Crystal record: Zr2SiPTe2 (P-4m2)

This crystal was derived from Hf2SiAsTe2 (P-4m2; itself a constructed crystal) by replacing As by P, then replacing Hf by Zr.

How was it computed?
Our DFT code relaxed the cell in r2SCAN+D3(BJ), with our DFT code's soft PAW datasets, plane waves to 500 eV, Gaussian smearing of 0.1 eV. A copy was also relaxed with the hybrid HSE06+D3(BJ) (our DFT code) and rVV10 (our DFT code).

Computing times, on virtual CPUs of a shared AMD EPYC server
Method | k-points | One run
r2SCAN+D3(BJ) (our DFT code) | 10×10×4 | 56 s on 1 CPU
r2SCAN+D3(BJ) (GPAW) | 10×10×4 | not given
rVV10 (our DFT code) | 10×10×4 | 35 s on 1 CPU
r2SCAN-L (VASP) | 10×10×4 | not given
SCAN (GPAW) | 10×10×4 | not given
HSE06+D3(BJ) (our DFT code) | 8×8×3 | 58 s on 2 CPUs
One run is the wall time to compute the 6-atom cell from scratch, at fixed geometry with those k-points, plus any analysis of its bands, orbitals and charges, which differs between methods.

The formation energy's elemental references include orthorhombic P. HSE06+D3(BJ) (our DFT code): In tests on layered crystals, this functional made a layer's own lattice about 1% too small, and put the layers about 3% too close. HSE06+D3(BJ) tends to make a metal's bands too wide and its moments too large, so a GGA is often nearer to measurement. The density of states is a broadened average over interpolated bands, and can be 20% or more from the value at the Fermi level itself.

What does the calculation predict?
Property | r2SCAN+D3(BJ) | HSE06+D3(BJ) | rVV10
Formation energy (eV/atom) | −1.040 | −1.126 | −0.822
Volume per atom (Å³) | 22.42 | 20.58 | 23.37
Bulk modulus (GPa) | n/a | 72 | 49
Density of states at E_F (states/eV per atom) | 0.23 | 0.19 | 0.26
Shear modulus (GPa) | n/a | 55 | 32
Highest phonon at Γ (cm⁻¹) | 374 | 393 | 354

It has no band gap in r2SCAN+D3(BJ), and the states at the Fermi level are mainly Zr d. It has none in HSE06+D3(BJ) either.

What is known of its stability?
At 0 K, r2SCAN+D3(BJ) finds no imaginary vibration at the zone centre.

Where are the atoms?
The crystal is tetragonal (P-4m2). Its primitive cell in extended XYZ format, in Å:
6
Lattice="0 -3.6626 0 3.6626 0 0 0 0 10.0261" pbc="T T T"
Si 0 0 0
P 1.831 -1.831 0
Te 0 -1.831 6.575
Te 1.831 0 3.451
Zr 0 -1.831 2.036
Zr 1.831 0 7.99